Relaxed structures from a DFT study of these cases:
- interstitial C in Ni2Al3 (P-3m1)
- off-center C on Al's site in Ni2Al3 (P-3m1)
- off-center C on Ni's site in Ni2Al3 (P-3m1)

They can include metastable forms and reference structures, such as a clean host or a free molecule. Learned potentials proposed many of the starting structures, and made any amorphous part.

A periodic cell (Al107CNi72), relaxed in r2SCAN:
180
Lattice="0 0 14.5981 0 13.878 4.866 -12.0187 6.939 -4.866" pbc="T T T"
Al -10.011 8.079 -3.089
Ni -1.999 1.159 -0.675
Ni -4.003 4.623 -0.709
Ni -9.949 8.056 -0.71
Ni -6.002 8.097 -0.71
Ni -7.996 11.575 -0.718
Ni -10.011 15.04 -0.71
Al -9.994 10.421 -0.085
Al -0.005 0.007 0.028
Al -2 3.462 0.028
Al -7.998 6.933 0.004
Al -12.017 13.893 0.004
Ni -6.006 5.781 0.711
Ni -8.011 9.26 0.714
Ni -10.008 12.719 0.714
Ni -0.041 2.289 1.11
Al -4.008 4.635 1.71
Al -10.029 8.106 1.672
Al -6.007 8.1 1.711
Al -2.005 8.106 1.71
Al -12.016 11.548 1.672
Al -8.013 11.565 1.706
Al -4.003 11.571 1.709
Al -10.011 15.034 1.711
Al -6.002 15.034 1.709
Al -12.012 18.498 1.71
Al -8.004 18.497 1.71
Al -0.012 4.638 1.777
C -0.44 2.059 3.113
Al -10.019 5.788 3.151
Al -6.017 5.787 3.152
Al -2.01 5.815 3.154
Al -8.02 9.254 3.15
Al -4.009 9.256 3.155
Al -10.018 12.714 3.15
Al -6.012 12.72 3.153
Al -8.01 16.187 3.155
Al -9.991 19.638 3.154
Ni -1.951 1.187 4.073
Ni -4.021 4.635 4.145
Ni -10.036 8.107 4.127
Ni -8.017 4.63 4.155
Ni -0.001 4.703 4.156
Ni -6.018 8.097 4.155
Ni -2.006 8.103 4.158
Ni -8.016 11.563 4.156
Ni -4.007 11.567 4.152
Ni -0.001 11.57 4.157
Ni -10.018 15.026 4.155
Ni -6.009 15.033 4.152
Ni -8.008 18.498 4.158
Al -2.022 3.513 4.786
Al -11.991 20.779 4.786
Al -8.023 6.944 4.863
Al -4.012 6.945 4.867
Al -10.019 10.406 4.866
Al -6.015 10.407 4.864
Al -2.005 10.412 4.871
Al -8.017 13.874 4.864
Al -4.019 13.871 4.862
Al -10.014 17.34 4.867
Al -6.007 17.344 4.871
Ni -0.004 2.311 5.09
Ni -3.986 2.319 5.56
Ni -10.02 5.794 5.579
Ni -6.015 5.784 5.576
Ni -2.009 5.787 5.582
Ni -8.026 9.248 5.58
Ni -4.011 9.255 5.578
Ni 0.001 9.256 5.577
Ni -10.025 12.712 5.58
Ni -6.021 12.715 5.579
Ni -2.008 12.723 5.583
Ni -8.013 16.185 5.578
Ni -4.007 16.186 5.583
Ni -10.015 19.653 5.582
Al -1.984 1.168 6.519
Al -8.017 4.632 6.578
Al -4.005 4.63 6.572
Al -10.04 8.108 6.59
Al -6.019 8.097 6.579
Al -2.008 8.098 6.579
Al -8.021 11.56 6.581
Al -4.021 11.559 6.574
Al -10.019 15.025 6.579
Al -6.022 15.025 6.574
Al -2.045 15.01 6.604
Al -12.015 18.503 6.572
Al -8.013 18.499 6.579
Al -3.992 2.313 8.008
Al -0.003 2.311 7.998
Al -10.022 5.79 8.028
Al -6.01 5.784 8.02
Al -2.001 5.777 8.017
Al -4.01 9.25 8.022
Al 0 9.243 8.018
Al -8.03 9.254 8.032
Al -10.023 12.705 8.032
Al -6.017 12.717 8.023
Al -2.018 12.674 8.012
Al -8.016 16.189 8.022
Al -4.055 16.202 8.012
Ni -1.984 1.168 8.988
Ni -8.011 4.63 9.018
Ni -4.004 4.624 9.018
Ni 0 4.603 8.993
Ni -6.014 8.094 9.021
Ni -2.002 8.089 9.021
Ni 0 11.548 9.011
Ni -8.024 11.558 9.029
Ni -4.009 11.564 9.02
Ni -10.019 15.031 9.021
Ni -6.012 15.033 9.02
Ni -10.035 8.102 9.075
Al -0.001 0.002 9.731
Al -6.005 3.469 9.727
Al -2.001 3.468 9.731
Al -8.01 6.937 9.748
Al -4.005 6.937 9.731
Al -0.001 6.927 9.729
Al -6.013 10.408 9.736
Al -2.005 10.403 9.737
Al -8.015 13.876 9.736
Al -3.993 13.886 9.705
Al -10.016 17.35 9.731
Al -6.015 17.349 9.737
Al -10.039 10.395 9.8
Ni -3.996 2.311 10.44
Ni -10.016 5.782 10.446
Ni -6.002 5.778 10.445
Ni -1.996 5.773 10.446
Ni -0.001 9.246 10.442
Ni -8.016 9.253 10.449
Ni -4.007 9.251 10.443
Ni -10.016 12.718 10.449
Ni -6.001 12.727 10.44
Ni -1.988 12.736 10.426
Ni -8.013 16.191 10.443
Ni -0.002 2.312 10.456
Al -1.985 1.167 11.449
Al -4.001 4.622 11.444
Al -6.004 8.094 11.444
Al -2 8.089 11.444
Al -8.004 11.57 11.447
Al -4 11.573 11.438
Al -10.014 15.04 11.444
Al -5.999 15.036 11.438
Al -0.002 4.599 11.456
Al -3.999 2.315 12.891
Al -6.004 5.78 12.888
Al -2 5.773 12.894
Al -7.993 9.246 12.886
Al -4.002 9.256 12.885
Al 0.001 9.251 12.886
Al -10.011 12.741 12.886
Al -5.999 12.728 12.883
Al -1.996 12.734 12.874
Al -8.007 16.193 12.885
Al -0.004 2.311 12.98
Ni -0.004 4.606 13.941
Ni -1.999 8.095 13.884
Ni -3.999 11.571 13.882
Ni 0 11.568 13.884
Ni -6 15.038 13.882
Al -4.003 6.94 14.598
Al 0 6.942 14.614
Al -6.003 10.411 14.598
Al -2.001 10.413 14.593
Al -8.007 13.882 14.598
Al -3.995 13.884 14.59
Al -10.013 17.35 14.598
Ni -2.004 5.782 15.312
Ni -4.002 9.255 15.308
Ni 0 9.26 15.311
Ni -6.002 12.726 15.307
Ni -2 12.732 15.306
Ni -8.008 16.193 15.308
Al -0.001 11.572 16.31
Al 0 9.258 17.754
Al -1.998 12.727 17.757

A periodic cell (Al108CNi71), relaxed in r2SCAN:
180
Lattice="0 0 14.5981 0 13.878 4.866 -12.0187 6.939 -4.866" pbc="T T T"
Al -8.029 4.636 -3.153
Al -10.16 8.179 -3.168
Al -10.018 5.818 -1.716
Ni -8.006 4.628 -0.712
Ni -3.992 4.618 -0.716
Ni -10.013 8.094 -0.682
Ni -6.008 8.088 -0.712
Ni -8.02 11.561 -0.714
Ni -10.021 15.039 -0.712
Al -5.986 3.465 0.01
Al -8.006 6.935 0.01
Al -3.991 6.922 0.01
Al -10.009 10.412 0.047
Al -10.023 17.37 0.01
Ni -3.931 2.314 0.706
Ni -10.01 5.778 0.712
Ni -6.001 5.777 0.714
Ni -8.006 9.25 0.712
Ni -10.015 12.728 0.712
C 0 2.313 1.402
Al -1.859 1.24 1.698
Al 0 4.459 1.698
Al -3.979 4.61 1.706
Al -10.005 8.089 1.73
Al -6.001 8.092 1.713
Al -2.002 8.076 1.713
Al -8.004 11.57 1.712
Al -4.014 11.559 1.708
Al -10.014 15.044 1.713
Al -6.019 15.031 1.708
Al -3.974 2.297 3.15
Al -1.973 5.762 3.15
Al -5.998 5.776 3.152
Al -8.006 9.254 3.155
Al -3.996 9.255 3.156
Al -10.01 12.726 3.155
Al -6.002 12.726 3.158
Al -8.005 16.198 3.156
Al 0 2.313 3.355
Ni -2.062 15.001 4.093
Ni -3.999 4.622 4.152
Ni 0 4.629 4.184
Ni -10.006 8.09 4.15
Ni -6.005 8.098 4.155
Ni -1.998 8.1 4.154
Ni -8.008 11.568 4.153
Ni -3.999 11.57 4.158
Ni 0 11.581 4.15
Ni -10.011 15.037 4.155
Ni -6.002 15.039 4.158
Al -2.01 3.473 4.913
Al -8.007 6.936 4.856
Al -4.002 6.939 4.857
Al 0 6.947 4.877
Al -10.014 10.409 4.861
Al -6.003 10.41 4.871
Al -1.996 10.431 4.876
Al -8.008 13.883 4.871
Al -4.013 13.874 4.905
Al -10.013 17.351 4.857
Ni -10.013 5.78 5.575
Ni -6.008 5.782 5.576
Ni -2.004 5.789 5.578
Ni -8.009 9.251 5.575
Ni -3.998 9.255 5.578
Ni 0 9.262 5.58
Ni -10.015 12.725 5.575
Ni -6.011 12.721 5.579
Ni -1.965 12.786 5.572
Ni -8.005 16.197 5.578
Ni 0 2.313 5.657
Al -4.015 4.631 6.578
Al 0 4.639 6.596
Al -10.026 8.101 6.558
Al -6 8.092 6.574
Al -2.005 8.105 6.579
Al -8.015 11.563 6.575
Al -3.99 11.575 6.579
Al 0 11.596 6.572
Al -10.014 15.044 6.574
Al -5.992 15.044 6.579
Al -8.005 18.498 6.579
Al 0 2.313 8.042
Al -6.016 5.787 8.024
Al -2.008 5.787 8.021
Al -7.997 9.255 8.01
Al -4.013 9.259 8.022
Al 0 9.265 8.018
Al -10.005 12.733 8.01
Al -6.016 12.717 8.021
Al -2.001 12.757 8.016
Al -8.01 16.181 8.022
Al -10.014 19.653 8.021
Ni -8.02 4.631 9.025
Ni -4.011 4.629 9.019
Ni 0 4.637 9.016
Ni -9.957 8.062 8.959
Ni -6.017 8.1 9.025
Ni -2.007 8.098 9.021
Ni -8.026 11.557 9.016
Ni -4.013 11.567 9.02
Ni 0 11.574 9.018
Ni -10.016 15.026 9.025
Ni -6.011 15.027 9.02
Ni -2.006 15.033 9.05
Ni -8.012 18.499 9.021
Al -2.005 3.47 9.727
Al -4.011 6.944 9.737
Al 0 6.945 9.722
Al -10.109 10.355 9.667
Al -6.032 10.404 9.742
Al -2.006 10.412 9.723
Al -8.028 13.861 9.742
Al -4.013 13.874 9.743
Al -10.014 17.341 9.737
Al -6.007 17.343 9.723
Al -8.006 6.935 9.771
Al 0 13.87 9.779
Ni 0 2.313 10.432
Ni -10.054 5.847 10.438
Ni -6.008 5.782 10.445
Ni -2.004 5.786 10.441
Ni -8.088 9.253 10.438
Ni -4.013 9.258 10.444
Ni 0 9.253 10.442
Ni -10.053 12.656 10.438
Ni -6.018 12.717 10.446
Ni -2.008 12.717 10.444
Ni -8.011 16.182 10.444
Ni -4.012 16.189 10.444
Al -1.993 1.162 11.424
Al -4.004 4.624 11.441
Al 0 4.614 11.424
Al -6.027 8.105 11.445
Al -2.004 8.105 11.44
Al -8.039 11.549 11.438
Al -4.013 11.559 11.445
Al 0 11.555 11.444
Al -10.016 15.015 11.445
Al -6.018 15.031 11.445
Al -8.005 18.498 11.44
Al -2.014 15.028 11.462
Al 0 2.313 12.878
Al -6.002 5.778 12.887
Al -2.014 5.794 12.876
Al -8.045 9.236 12.882
Al -4.009 9.242 12.888
Al 0 9.244 12.89
Al -10.045 12.701 12.882
Al -6.021 12.715 12.884
Al -2.005 12.714 12.887
Al -8.022 16.194 12.888
Al -4.013 16.193 12.887
Al -10.011 19.645 12.876
Ni 0 4.693 13.825
Ni -2.003 8.087 13.891
Ni -4.007 11.56 13.887
Ni 0 11.56 13.885
Ni -6.014 15.037 13.887
Ni -2.012 15.029 13.883
Al 0 0.108 14.533
Al -1.91 3.416 14.533
Al 0 6.947 14.637
Al -6.012 10.404 14.589
Al -2.005 10.402 14.603
Al -8.017 13.878 14.589
Al -4.012 13.875 14.588
Al 0 13.876 14.593
Al -6.016 17.349 14.603
Ni -1.966 5.717 15.304
Ni -4.007 9.243 15.31
Ni 0 9.254 15.311
Ni -6.011 12.721 15.308
Ni -2.006 12.719 15.307
Ni -8.021 16.194 15.31
Ni -4.01 16.19 15.307
Al 0 11.568 16.307
Al -2.008 12.706 17.742
Al -4.022 16.194 17.742
Al 0 9.26 17.753
